Relaxed structures: Ge/Si0.34375Ge0.59375Sn0.0625 on Ge(110)

Each layer is strained to the substrate's lattice, and an alloy is one quasirandom cell.

Bulk Si0.34375Ge0.59375Sn0.0625, strained in its (110) plane (19 Ge, 11 Si and 2 Sn atoms), relaxed in r2SCAN+rVV10:
32
Lattice="7.9903 0 0 0 11.3 0 0 0 7.9428" pbc="T T T"
Ge 4.098 0.095 1
Ge 7.889 0.068 1.033
Ge 5.978 4.203 0.972
Ge 4.014 5.705 1.024
Ge 7.971 5.677 0.993
Sn 2.006 9.89 0.972
Ge 5.984 9.861 0.991
Ge 2.008 4.305 1.087
Si 4.011 1.399 3.03
Si 7.975 1.42 3.01
Ge 2.001 2.796 3.017
Ge 5.988 2.789 3.007
Si 4.026 7.065 3.003
Ge 7.958 7.071 3.006
Ge 5.957 8.482 3.018
Ge 2.034 8.41 3.093
Si 2.005 4.308 4.875
Ge 4.004 5.648 4.924
Ge 7.973 11.239 4.933
Ge 5.984 4.209 4.988
Ge 7.982 5.619 4.955
Si 2.033 9.894 4.983
Si 5.962 9.881 4.968
Si 4.019 11.266 4.961
Si 2.002 8.439 6.83
Si 4.12 1.352 6.9
Ge 7.867 1.38 6.925
Sn 2.03 2.817 6.925
Si 5.957 2.809 6.925
Ge 4.005 7.093 6.916
Ge 7.98 7.099 6.911
Si 5.988 8.508 6.912

A superlattice of the two layers (102 Ge, 22 Si and 4 Sn atoms), relaxed in r2SCAN:
128
Lattice="7.9903 0 0 0 11.3 0 0 0 31.8663" pbc="T T T"
Ge 5.983 4.211 0.93
Ge 4.02 11.282 0.941
Ge 4.018 5.693 0.978
Ge 7.963 5.686 0.967
Ge 5.99 9.829 0.958
Ge 2.003 9.878 0.95
Ge 7.969 11.263 0.983
Ge 2 4.328 1.072
Ge 3.998 1.415 2.943
Ge 7.987 1.414 2.963
Ge 1.997 2.836 3
Ge 5.992 2.836 2.96
Ge 4.007 7.07 2.994
Ge 7.977 7.066 2.986
Ge 1.998 8.473 2.96
Ge 5.992 8.481 2.996
Ge 0.004 0.016 4.976
Ge 3.989 0.015 4.96
Ge 1.997 4.228 5.006
Ge 5.992 4.237 4.969
Ge 0.002 5.647 4.979
Ge 3.992 5.646 4.982
Ge 1.996 9.89 4.958
Ge 5.993 9.91 4.978
Ge 0.001 1.419 6.982
Ge 3.993 1.418 6.973
Ge 1.997 2.83 7.004
Ge 5.992 2.83 6.97
Ge 3.996 7.064 6.976
Ge 7.988 7.065 6.973
Ge 1.997 8.478 6.957
Ge 5.992 8.484 6.973
Ge 0 0.002 8.978
Ge 3.994 0.003 8.974
Ge 1.998 4.245 8.995
Ge 5.991 4.238 8.974
Ge 3.997 5.659 8.983
Ge 7.987 5.657 8.978
Ge 1.997 9.892 8.951
Ge 5.992 9.891 8.978
Ge 1.997 8.491 10.948
Ge 0.004 1.406 10.987
Ge 3.99 1.404 10.988
Ge 1.997 2.828 10.989
Ge 5.992 2.81 10.966
Ge 0.001 7.076 10.973
Ge 3.993 7.076 10.98
Ge 5.992 8.487 10.985
Ge 5.993 4.241 12.944
Ge 3.995 0.002 13.005
Ge 7.989 0.006 13.002
Ge 1.996 4.248 12.98
Ge 4.005 5.649 12.97
Ge 7.979 5.651 12.961
Ge 1.996 9.884 12.954
Ge 5.994 9.89 12.995
Ge 1.996 8.395 14.884
Ge 7.972 1.45 14.989
Ge 4.013 1.452 14.991
Ge 1.999 2.842 14.98
Ge 5.991 2.878 14.966
Ge 4.016 7.033 14.985
Ge 7.968 7.029 14.977
Ge 5.992 8.49 15.006
Ge 4.073 0.114 17.037
Ge 7.91 0.104 17.027
Ge 2.006 4.217 16.996
Ge 5.986 4.226 17.022
Ge 0.004 5.639 17.004
Ge 3.992 5.664 17.029
Sn 2.001 9.89 16.99
Ge 5.986 9.92 17.011
Si 7.979 1.417 19.022
Ge 2.003 2.783 18.994
Ge 5.989 2.776 19.025
Si 4.016 7.059 18.989
Ge 7.969 7.068 18.997
Ge 5.957 8.48 19.001
Si 4.008 1.395 19.063
Ge 2.035 8.41 19.109
Si 2.006 4.316 20.841
Ge 4.007 5.652 20.917
Ge 7.97 11.225 20.93
Ge 5.984 4.209 20.994
Ge 7.981 5.621 20.951
Si 2.035 9.892 20.998
Si 5.961 9.863 20.965
Si 4.023 11.254 20.975
Si 2.002 8.438 22.843
Si 4.123 1.346 22.898
Ge 7.866 1.375 22.913
Sn 2.032 2.813 22.891
Si 5.957 2.804 22.926
Ge 4.005 7.093 22.912
Ge 7.981 7.098 22.908
Si 5.988 8.502 22.909
Ge 4.1 0.093 24.938
Ge 5.979 4.202 24.91
Ge 7.972 5.671 24.927
Sn 2.007 9.884 24.936
Ge 5.984 9.859 24.922
Ge 7.888 0.067 24.964
Ge 2.009 4.297 25.005
Ge 4.013 5.699 24.956
Si 7.972 1.424 26.934
Ge 2.002 2.792 26.941
Ge 5.989 2.798 26.948
Si 4.028 7.053 26.937
Ge 7.957 7.059 26.944
Ge 5.956 8.472 26.943
Si 4.015 1.404 26.955
Ge 2.035 8.395 27.06
Si 2.006 4.3 28.806
Ge 7.974 11.233 28.839
Ge 5.983 4.202 28.947
Ge 0.001 5.619 28.902
Ge 3.995 5.648 28.865
Si 2.034 9.902 28.936
Si 5.961 9.879 28.882
Si 4.019 11.263 28.866
Si 4.106 1.314 30.813
Ge 7.884 1.343 30.843
Ge 0.009 7.132 30.839
Ge 3.987 7.124 30.839
Si 2.003 8.517 30.846
Si 5.988 8.495 30.812
Sn 2.032 2.801 30.854
Si 5.96 2.757 30.863
